Relaxed structures from a DFT study of these cases:
- In in place of one Rh atom in the top plane of the Rh(111) surface
- In in place of one Rh atom 2.2 Å below the Rh(111) surface
- In in place of one Rh atom 4.3 Å below the Rh(111) surface

They can include metastable forms, forms that only their symmetry keeps from distorting, and reference structures, such as a clean host or a free molecule. Many lattices were held, and may come from another functional. Learned potentials proposed many of the starting structures, and made any amorphous part.

A slab (1 In and 53 Rh atoms), relaxed in rev-vdW-DF2 with the first 18 atoms held:
54
Lattice="8.0755 0 0 -4.0377 6.9936 0 0 0 24.5" pbc="T T F"
Rh 1.346 0.777 5.5
Rh 4.038 0.777 5.5
Rh 6.73 0.777 5.5
Rh 0 3.108 5.5
Rh 2.692 3.108 5.5
Rh 5.384 3.108 5.5
Rh -1.346 5.439 5.5
Rh 1.346 5.439 5.5
Rh 4.038 5.439 5.5
Rh 0 0 7.698
Rh 2.692 0 7.698
Rh 5.384 0 7.698
Rh -1.346 2.331 7.698
Rh 1.346 2.331 7.698
Rh 4.038 2.331 7.698
Rh -2.692 4.662 7.698
Rh 0 4.662 7.698
Rh 2.692 4.662 7.698
Rh 0.003 1.555 9.873
Rh 2.688 1.555 9.873
Rh 5.383 1.554 9.891
Rh -1.344 3.888 9.873
Rh 1.346 3.885 9.871
Rh 4.035 3.888 9.873
Rh -2.692 6.216 9.881
Rh -0.001 6.213 9.873
Rh 2.693 6.213 9.873
Rh 1.345 0.779 12.091
Rh 4.036 0.776 12.071
Rh 6.73 0.776 12.071
Rh -0.003 3.107 12.084
Rh 2.694 3.107 12.084
Rh 5.383 3.109 12.071
Rh -1.345 5.438 12.091
Rh 1.345 5.442 12.084
Rh 4.035 5.438 12.091
Rh 5.383 0.011 14.253
Rh 1.345 2.327 14.27
Rh 4.047 2.325 14.253
Rh 6.719 2.325 14.253
Rh -2.693 4.681 14.279
Rh -0.004 4.664 14.27
Rh 2.694 4.664 14.27
Rh -4.022 6.984 14.279
Rh -1.364 6.984 14.279
Rh -0.012 1.589 16.423
Rh 2.701 1.589 16.423
Rh 5.382 1.554 16.41
Rh -1.322 3.857 16.423
Rh 1.345 3.885 16.448
Rh 4.01 3.857 16.423
Rh 0.035 6.207 16.423
Rh 2.653 6.207 16.423
In -2.695 6.215 16.939

A slab (1 In and 53 Rh atoms), relaxed in rev-vdW-DF2 with the first 18 atoms held:
54
Lattice="8.0755 0 0 -4.0377 6.9936 0 0 0 24.5" pbc="T T F"
Rh 1.346 0.777 5.5
Rh 4.038 0.777 5.5
Rh 6.73 0.777 5.5
Rh 0 3.108 5.5
Rh 2.692 3.108 5.5
Rh 5.384 3.108 5.5
Rh -1.346 5.439 5.5
Rh 1.346 5.439 5.5
Rh 4.038 5.439 5.5
Rh 0 0 7.698
Rh 2.692 0 7.698
Rh 5.384 0 7.698
Rh -1.346 2.331 7.698
Rh 1.346 2.331 7.698
Rh 4.038 2.331 7.698
Rh -2.692 4.662 7.698
Rh 0 4.662 7.698
Rh 2.692 4.662 7.698
Rh 0 1.554 9.879
Rh 2.691 1.554 9.876
Rh 5.385 1.554 9.876
Rh -1.342 3.888 9.866
Rh 1.342 3.888 9.866
Rh 4.038 3.887 9.876
Rh -2.692 6.217 9.879
Rh 0 6.212 9.866
Rh 2.692 6.217 9.879
Rh 1.353 0.781 12.099
Rh 4.038 0.75 12.055
Rh 6.722 0.781 12.099
Rh 0 3.108 12.093
Rh 2.669 3.122 12.055
Rh 5.407 3.122 12.055
Rh -1.346 5.44 12.093
Rh 1.347 5.44 12.093
Rh 4.038 5.431 12.099
Rh 0 0 14.284
Rh -1.321 2.33 14.294
Rh 1.321 2.33 14.294
In 4.038 2.331 14.318
Rh -2.681 4.685 14.294
Rh 0 4.662 14.279
Rh 2.681 4.684 14.294
Rh -1.36 6.973 14.293
Rh 1.359 6.973 14.294
Rh -1.358 3.879 16.438
Rh 1.359 3.879 16.438
Rh 0 6.231 16.438
Rh 2.659 1.535 16.522
Rh 5.417 1.535 16.522
Rh 0 1.558 16.45
Rh 4.038 3.924 16.522
Rh -2.688 6.215 16.45
Rh 2.689 6.215 16.45

A slab (1 In and 53 Rh atoms), relaxed in rev-vdW-DF2 with the first 18 atoms held:
54
Lattice="8.0755 0 0 -4.0377 6.9936 0 0 0 24.5" pbc="T T F"
Rh 1.346 0.777 5.5
Rh 4.038 0.777 5.5
Rh 6.73 0.777 5.5
Rh 0 3.108 5.5
Rh 2.692 3.108 5.5
Rh 5.384 3.108 5.5
Rh -1.346 5.439 5.5
Rh 1.346 5.439 5.5
Rh 4.038 5.439 5.5
Rh 0 0 7.698
Rh 2.692 0 7.698
Rh 5.384 0 7.698
Rh -1.346 2.331 7.698
Rh 1.346 2.331 7.698
Rh 4.038 2.331 7.698
Rh -2.692 4.662 7.698
Rh 0 4.662 7.698
Rh 2.692 4.662 7.698
Rh -1.346 3.862 9.846
Rh -2.712 6.228 9.846
Rh 0.021 6.228 9.846
Rh -0.002 1.553 9.886
Rh 2.692 1.55 9.891
Rh 5.386 1.553 9.886
Rh 1.343 3.887 9.891
Rh 4.041 3.887 9.891
Rh 2.692 6.219 9.886
Rh 1.331 0.807 12.111
Rh 4.053 0.807 12.111
Rh 6.73 0.777 12.114
Rh 0.018 3.081 12.111
Rh 2.692 3.108 12.114
Rh 5.365 3.081 12.111
In -1.346 5.439 12.112
Rh 1.379 5.437 12.111
Rh 4.005 5.437 12.111
Rh -1.346 2.336 14.295
Rh 1.35 2.334 14.31
Rh 4.033 2.334 14.31
Rh 2.692 4.657 14.31
Rh -4.034 6.991 14.295
Rh 1.341 6.991 14.295
Rh 2.692 0.015 14.379
Rh 0.013 4.655 14.379
Rh 5.37 4.655 14.379
Rh -0.002 1.553 16.458
Rh 2.692 1.583 16.504
Rh 5.386 1.553 16.458
Rh -1.346 3.875 16.492
Rh 1.372 3.871 16.504
Rh 4.012 3.871 16.504
Rh -2.7 6.222 16.492
Rh 0.008 6.221 16.491
Rh 2.692 6.219 16.458
